Relaxed crystal structures

Zn4MoN4 (R-3m), relaxed in r2SCAN:
{"group": "R-3m", "cell": {"a": 3.09, "c": 37.657}, "sites": [["Zn", "6c", 0, 0, 0.1365], ["Zn", "6c", 0, 0, 0.4137], ["Mo", "3a", 0, 0, 0], ["N", "6c", 0, 0, 0.2245], ["N", "6c", 0, 0, 0.3623]]}

Zn4MoN4 (Pmn21), relaxed in r2SCAN:
{"group": "Pmn2_1", "cell": {"a": 6.481, "b": 13.74, "c": 5.295}, "sites": [["Zn", "4b", 0.2506, 0.0672, 0.5074], ["N", "4b", 0.2368, 0.0723, 0.8903], ["Mo", "2a", 0, 0.1367, 0.0056], ["Zn", "2a", 0.5, 0.1386, 1.0063], ["N", "2a", 0.5, 0.1436, 0.3909], ["N", "2a", 0, 0.134, 0.3552], ["Mo", "2a", 0.5, 0.2718, 0.5041], ["Zn", "2a", 0, 0.2716, 0.5063], ["N", "2a", 0, 0.2652, 0.8885], ["N", "2a", 0.5, 0.2764, 0.8539], ["Zn", "4b", 0.2468, 0.3474, 0.995], ["N", "4b", 0.2627, 0.334, 0.3839], ["Zn", "4b", 0.2599, 0.4759, 0.4225]]}

Zn4MoN4 (P-43m), relaxed in r2SCAN:
{"group": "P-43m", "cell": {"a": 4.771}, "sites": [["Mo", "1a", 0, 0, 0], ["Zn", "3c", 0, 0.5, 0.5], ["Zn", "1b", 0.5, 0.5, 0.5], ["N", "4e", 0.246, 0.246, 0.246]]}

Zn4MoN4 (P-421m), relaxed in r2SCAN:
{"group": "P-42_1m", "cell": {"a": 4.579, "c": 42.578}, "sites": [["Zn", "2a", 0, 0, 0], ["Zn", "2b", 0, 0, 0.5], ["Zn", "4d", 0, 0, 0.1075], ["Zn", "4d", 0, 0, 0.215], ["Zn", "4d", 0, 0, 0.3226], ["Zn", "4d", 0, 0, 0.4321], ["Zn", "2c", 0, 0.5, 0.4677], ["Zn", "2c", 0, 0.5, 0.5313], ["Mo", "2c", 0, 0.5, 0.0538], ["Zn", "2c", 0, 0.5, 0.9462], ["Mo", "2c", 0, 0.5, 0.8387], ["Zn", "2c", 0, 0.5, 0.1613], ["Mo", "2c", 0, 0.5, 0.2688], ["Zn", "2c", 0, 0.5, 0.7312], ["Mo", "2c", 0, 0.5, 0.6239], ["Zn", "2c", 0, 0.5, 0.3768], ["N", "4e", 0.2342, 0.7342, 0.0282], ["N", "4e", 0.2658, 0.7658, 0.9207], ["N", "4e", 0.2658, 0.7658, 0.1358], ["N", "4e", 0.2342, 0.7342, 0.8132], ["N", "4e", 0.2342, 0.7342, 0.2433], ["N", "4e", 0.2658, 0.7658, 0.7057], ["N", "4e", 0.2645, 0.7645, 0.3509], ["N", "4e", 0.2326, 0.7326, 0.5976]]}

Zn4MoN4 (P1), relaxed in r2SCAN:
{"group": "P1", "cell": {"a": 6.439, "b": 26.722, "c": 5.292, "alpha": 88.78, "beta": 89.99, "gamma": 89.86}, "sites": [["Zn", "1a", 0.241, 0.0346, 0.5], ["Zn", "1a", 0.7374, 0.0346, 0.4999], ["Zn", "1a", 0.2381, -0.0359, 0.0076], ["Zn", "1a", 0.7417, -0.0359, 0.0075], ["N", "1a", 0.2266, 0.0358, 0.8827], ["N", "1a", 0.7518, 0.0358, 0.8827], ["N", "1a", 0.2525, -0.0371, 0.3905], ["N", "1a", 0.7273, -0.0371, 0.3905], ["Mo", "1a", 0.9889, 0.0692, 0.9951], ["Mo", "1a", 0.4902, -0.0705, 0.5101], ["Zn", "1a", 0.4888, 0.0701, 0.9956], ["Zn", "1a", -0.0097, -0.0714, 0.5107], ["N", "1a", 0.4887, 0.0752, 0.3781], ["N", "1a", -0.0096, -0.0764, 0.8944], ["N", "1a", 0.9889, 0.0691, 0.3448], ["N", "1a", 0.4903, -0.0703, 0.8597], ["Mo", "1a", 0.4882, 0.141, 0.4874], ["Mo", "1a", -0.009, -0.1423, 0.0178], ["Zn", "1a", 0.9887, 0.1401, 0.4882], ["Zn", "1a", 0.4908, -0.1413, 0.0183], ["N", "1a", 0.9885, 0.1351, 0.8719], ["N", "1a", 0.4907, -0.1364, 0.401], ["N", "1a", 0.4879, 0.141, 0.837], ["N", "1a", -0.009, -0.1424, 0.3674], ["Zn", "1a", 0.2365, 0.1757, 0.9847], ["Zn", "1a", 0.739, 0.1753, 0.9854], ["Zn", "1a", 0.2427, -0.177, 0.5226], ["Zn", "1a", 0.7398, -0.1768, 0.5227], ["N", "1a", 0.2508, 0.1746, 0.3677], ["N", "1a", 0.7255, 0.1743, 0.3683], ["N", "1a", 0.2287, -0.1757, 0.9054], ["N", "1a", 0.7538, -0.1756, 0.9053], ["Zn", "1a", 0.24, 0.2464, 0.4764], ["Zn", "1a", 0.736, 0.246, 0.4776], ["Zn", "1a", 0.2404, -0.2474, 0.0303], ["Zn", "1a", 0.7435, -0.2472, 0.0303], ["N", "1a", 0.2253, 0.2475, 0.8596], ["N", "1a", 0.7477, 0.247, 0.8608], ["N", "1a", 0.2534, -0.2488, 0.4134], ["N", "1a", 0.73, -0.2485, 0.4131], ["Mo", "1a", 0.9856, 0.28, 0.9715], ["Mo", "1a", 0.4925, -0.2816, 0.5332], ["Zn", "1a", 0.4866, 0.2827, 0.9736], ["Zn", "1a", -0.0087, -0.2838, 0.5321], ["N", "1a", 0.489, 0.2869, 0.3571], ["N", "1a", -0.0081, -0.2877, 0.9158], ["N", "1a", 0.9869, 0.2804, 0.3214], ["N", "1a", 0.4926, -0.2819, 0.8834], ["Mo", "1a", 0.4871, 0.3529, 0.4651], ["Mo", "1a", -0.0061, -0.3535, 0.0387], ["Zn", "1a", 0.9858, 0.3516, 0.4605], ["Zn", "1a", 0.4954, -0.3528, 0.0397], ["N", "1a", 0.9805, 0.3456, 0.8433], ["N", "1a", 0.4939, -0.3473, 0.4229], ["N", "1a", 0.4846, 0.3544, 0.817], ["N", "1a", -0.0098, -0.3553, 0.3893], ["Zn", "1a", 0.2234, 0.3875, 0.9434], ["Zn", "1a", 0.7406, 0.3902, 0.96], ["Zn", "1a", 0.2486, -0.3902, 0.5342], ["Zn", "1a", 0.7344, -0.3938, 0.5426], ["N", "1a", 0.2496, 0.3843, 0.3408], ["N", "1a", 0.7245, 0.387, 0.3458], ["N", "1a", 0.2322, -0.3864, 0.9254], ["N", "1a", 0.7587, -0.3883, 0.9248], ["Zn", "1a", 0.246, 0.4577, 0.2471], ["Zn", "1a", 0.7513, 0.4583, 0.4512], ["Zn", "1a", 0.2514, -0.4611, -0.0506], ["Zn", "1a", 0.7465, -0.4527, 0.1308], ["Zn", "1a", -0.039, 0.4723, 0.8937], ["Zn", "1a", 0.5541, 0.4781, 0.8783], ["Zn", "1a", 0.4578, -0.4735, 0.4628], ["Zn", "1a", 1.0492, -0.4768, 0.4954]]}

Zn3MoN4 (I-42m), relaxed in r2SCAN:
{"group": "I-42m", "cell": {"a": 4.606, "c": 9.089}, "sites": [["Mo", "2a", 0, 0, 0], ["Zn", "2b", 0, 0, 0.5], ["Zn", "4d", 0, 0.5, 0.25], ["N", "8i", 0.2339, 0.2339, 0.1186]]}

Zn4MoN4 (P21), relaxed in r2SCAN:
{"group": "P2_1", "cell": {"a": 4.602, "b": 4.576, "c": 42.989, "beta": 92.06}, "sites": [["Zn", "2a", 0.75, 0.0117, 0], ["Zn", "2a", 0.7856, 0.0117, 0.1063], ["Zn", "2a", 0.2856, 0.5117, 0.1062], ["Zn", "2a", 0.8213, 0.0117, 0.2125], ["Zn", "2a", 0.3213, 0.5117, 0.2126], ["Zn", "2a", 0.8567, 0.0117, 0.3188], ["Zn", "2a", 0.3571, 0.5116, 0.3188], ["Zn", "2a", 0.8915, 0, 0.4254], ["Zn", "2a", 0.4192, 0.4873, 0.4269], ["Mo", "2a", 0.7678, 0.5116, 0.0531], ["Zn", "2a", 0.2678, 0.0116, 0.0531], ["Mo", "2a", 0.3034, 0.0116, 0.1594], ["Zn", "2a", 0.8034, 0.5116, 0.1594], ["Mo", "2a", 0.8391, 0.5116, 0.2657], ["Zn", "2a", 0.339, 0.0117, 0.2657], ["Mo", "2a", 0.3748, 0.0116, 0.3719], ["Zn", "2a", 0.8763, 0.5112, 0.3721], ["N", "2a", 0.9934, 0.7458, 0.0279], ["N", "2a", 0.5253, 0.2775, 0.0279], ["N", "2a", 1.0103, 0.2775, 0.0784], ["N", "2a", 0.5422, 0.7458, 0.0784], ["N", "2a", 0.0609, 0.7775, 0.1342], ["N", "2a", 0.529, 0.2458, 0.1342], ["N", "2a", 0.5459, 0.7775, 0.1846], ["N", "2a", 0.0779, 0.2458, 0.1846], ["N", "2a", 1.0646, 0.7458, 0.2405], ["N", "2a", 0.5967, 0.2775, 0.2405], ["N", "2a", 1.0818, 0.2776, 0.2909], ["N", "2a", 0.6133, 0.7457, 0.2909], ["N", "2a", 0.1314, 0.7777, 0.3467], ["N", "2a", 0.6018, 0.2464, 0.3468], ["N", "2a", 0.6154, 0.7771, 0.3976], ["N", "2a", 0.1542, 0.2482, 0.3974], ["Zn", "2a", 0.1159, -0.0697, 0.4782], ["Zn", "2a", 0.8781, 0.4414, 0.4613], ["Zn", "2a", 0.6052, -0.0666, 0.5122]]}

Zn4MoN4 (P21), relaxed in r2SCAN:
{"group": "P2_1", "cell": {"a": 5.59, "b": 5.292, "c": 30.923, "beta": 89.97}, "sites": [["Zn", "2a", 0.1683, 0.5059, 0.0002], ["N", "2a", 0.8259, 0.3887, 0.003], ["Mo", "2a", 0.6698, 0.5046, 0.0528], ["N", "2a", 0.6711, 0.8544, 0.0527], ["Zn", "2a", 0.3317, 0.0046, 0.0525], ["N", "2a", 0.3554, 0.3883, 0.0527], ["Zn", "2a", 0.1676, 0.5059, 0.1052], ["Zn", "2a", 0.831, 0.006, 0.1057], ["N", "2a", 0.825, 0.3891, 0.1028], ["N", "2a", 0.1735, 0.889, 0.108], ["Mo", "2a", 0.329, 0.0046, 0.1579], ["N", "2a", 0.3275, 0.3545, 0.1582], ["Zn", "2a", 0.6673, 0.5042, 0.1585], ["N", "2a", 0.6433, 0.888, 0.1581], ["Zn", "2a", 0.1664, 0.5056, 0.2112], ["Zn", "2a", 0.8299, 0.0058, 0.2106], ["N", "2a", 0.1718, 0.8881, 0.2076], ["N", "2a", 0.8243, 0.3883, 0.2142], ["Mo", "2a", 0.6678, 0.5046, 0.2641], ["N", "2a", 0.6684, 0.8541, 0.2634], ["Zn", "2a", 0.3304, 0.0056, 0.2626], ["N", "2a", 0.3534, 0.3888, 0.2638], ["Zn", "2a", 0.1649, 0.5058, 0.3163], ["Zn", "2a", 0.8271, 0.007, 0.3163], ["N", "2a", 0.821, 0.3903, 0.3145], ["N", "2a", 0.1692, 0.89, 0.3175], ["Mo", "2a", 0.3231, 0.0041, 0.3672], ["N", "2a", 0.3249, 0.3557, 0.3697], ["Zn", "2a", 0.6732, 0.4963, 0.3724], ["N", "2a", 0.6362, 0.8833, 0.3675], ["Zn", "2a", 0.1497, 0.4994, 0.4221], ["Zn", "2a", 0.8037, -0.0496, 0.4231], ["N", "2a", 0.1596, 0.8819, 0.4156], ["Zn", "2a", 0.2389, 1.0639, 0.4694], ["Zn", "2a", 0.7336, 0.398, 0.4535], ["Zn", "2a", 0.3338, 0.4925, 0.4995]]}

Zn4MoN4 (I-4), relaxed in r2SCAN:
{"group": "I-4", "cell": {"a": 7.012, "c": 4.489}, "sites": [["Mo", "2a", 0, 0, 0], ["Zn", "8g", 0.179, 0.4139, 0.0326], ["N", "8g", 0.1965, 0.9043, 0.2355]]}

Zn4MoN4 (P1), relaxed in r2SCAN:
{"group": "P1", "cell": {"a": 4.591, "b": 4.601, "c": 42.823, "alpha": 88.02, "beta": 89.26, "gamma": 89.61}, "sites": [["Zn", "1a", 0, 0, 0], ["Zn", "1a", 0.5, 0.5, 0], ["Zn", "1a", 0.9875, 0.9658, 0.1065], ["Zn", "1a", 0.4875, 0.4657, 0.1065], ["Zn", "1a", 0.0125, 0.0343, -0.1065], ["Zn", "1a", 0.5125, 0.5343, -0.1065], ["Zn", "1a", 0.975, 0.9315, 0.213], ["Zn", "1a", 0.475, 0.4316, 0.2129], ["Zn", "1a", 0.025, 0.0685, -0.213], ["Zn", "1a", 0.525, 0.5685, -0.213], ["Zn", "1a", 0.9625, 0.8973, 0.3195], ["Zn", "1a", 0.4625, 0.3977, 0.3194], ["Zn", "1a", 0.0374, 0.1025, -0.3194], ["Zn", "1a", 0.5376, 0.6029, -0.3195], ["Zn", "1a", 0.9696, 0.838, 0.428], ["Zn", "1a", 0.4644, 0.3621, 0.4259], ["Zn", "1a", 0.0522, 0.1311, -0.4253], ["Zn", "1a", 0.5721, 0.66, -0.4284], ["Mo", "1a", 0.9937, 0.4829, 0.0533], ["Zn", "1a", 0.4938, 0.9829, 0.0532], ["Mo", "1a", 0.5062, 0.0171, -0.0532], ["Zn", "1a", 0.0062, 0.5172, -0.0533], ["Mo", "1a", 0.4813, 0.9486, 0.1598], ["Zn", "1a", 0.9813, 0.4487, 0.1597], ["Mo", "1a", 0.0187, 0.5514, -0.1597], ["Zn", "1a", 0.5187, 0.0514, -0.1598], ["Mo", "1a", 0.9688, 0.4144, 0.2662], ["Zn", "1a", 0.4688, 0.9145, 0.2661], ["Mo", "1a", 0.5312, 0.0857, -0.2662], ["Zn", "1a", 0.0312, 0.5856, -0.2663], ["Mo", "1a", 0.4564, 0.8802, 0.3727], ["Zn", "1a", 0.9566, 0.3793, 0.3728], ["Mo", "1a", 0.0439, 0.6197, -0.3726], ["Zn", "1a", 0.5433, 0.1205, -0.373], ["N", "1a", 0.2305, 0.7248, 0.0281], ["N", "1a", 0.7629, 0.2572, 0.0281], ["N", "1a", 0.269, 0.2432, -0.0279], ["N", "1a", 0.7375, 0.7748, -0.0279], ["N", "1a", 0.225, 0.2405, 0.0786], ["N", "1a", 0.7565, 0.7089, 0.0786], ["N", "1a", 0.2753, 0.7914, -0.0784], ["N", "1a", 0.743, 0.259, -0.0784], ["N", "1a", 0.2504, 0.7229, 0.1346], ["N", "1a", 0.718, 0.1905, 0.1346], ["N", "1a", 0.25, 0.309, -0.1343], ["N", "1a", 0.7815, 0.7774, -0.1343], ["N", "1a", 0.7125, 0.7063, 0.1851], ["N", "1a", 0.244, 0.1747, 0.1851], ["N", "1a", 0.7878, 0.3257, -0.1849], ["N", "1a", 0.2555, 0.7933, -0.1849], ["N", "1a", 0.2056, 0.6563, 0.2411], ["N", "1a", 0.7379, 0.1888, 0.2411], ["N", "1a", 0.294, 0.3116, -0.2408], ["N", "1a", 0.7625, 0.8434, -0.2408], ["N", "1a", 0.1999, 0.1719, 0.2916], ["N", "1a", 0.7317, 0.6408, 0.2916], ["N", "1a", 0.3006, 0.8596, -0.2914], ["N", "1a", 0.7679, 0.3278, -0.2914], ["N", "1a", 0.2251, 0.6531, 0.3476], ["N", "1a", 0.6928, 0.1232, 0.3476], ["N", "1a", 0.2749, 0.3761, -0.3473], ["N", "1a", 0.8063, 0.8476, -0.3474], ["N", "1a", 0.6891, 0.6409, 0.3987], ["N", "1a", 0.2166, 0.1014, 0.3982], ["N", "1a", 0.8089, 0.4006, -0.3979], ["N", "1a", 0.2826, 0.8577, -0.3985], ["Zn", "1a", 1.0119, 0.3533, 0.4623], ["Zn", "1a", 0.0843, 0.8295, 0.4878], ["Zn", "1a", 0.5466, 0.0948, 0.4761], ["Zn", "1a", 0.685, 0.0809, -0.4662], ["Zn", "1a", 0.1714, 1.3294, -0.4787], ["Zn", "1a", 0.6258, 0.5987, -0.49]]}

Zn4MoN4 (P21/c), relaxed in r2SCAN:
{"group": "P2_1/c", "cell": {"a": 4.547, "b": 4.546, "c": 22.653, "beta": 95.85}, "sites": [["Zn", "4e", 0.1479, 0.1255, 0.0438], ["Zn", "4e", 0.2501, 0.1235, 0.25], ["Zn", "4e", 0.302, 0.6239, 0.353], ["Zn", "4e", 0.3527, 0.1266, 0.4563], ["Mo", "4e", 0.1981, 0.6235, 0.1478], ["N", "4e", 0.0131, 0.1409, 0.8039], ["N", "4e", 0.0599, 0.6091, 0.9017], ["N", "4e", 0.4059, 0.6435, 0.5985], ["N", "4e", 0.4582, 0.1122, 0.6961]]}
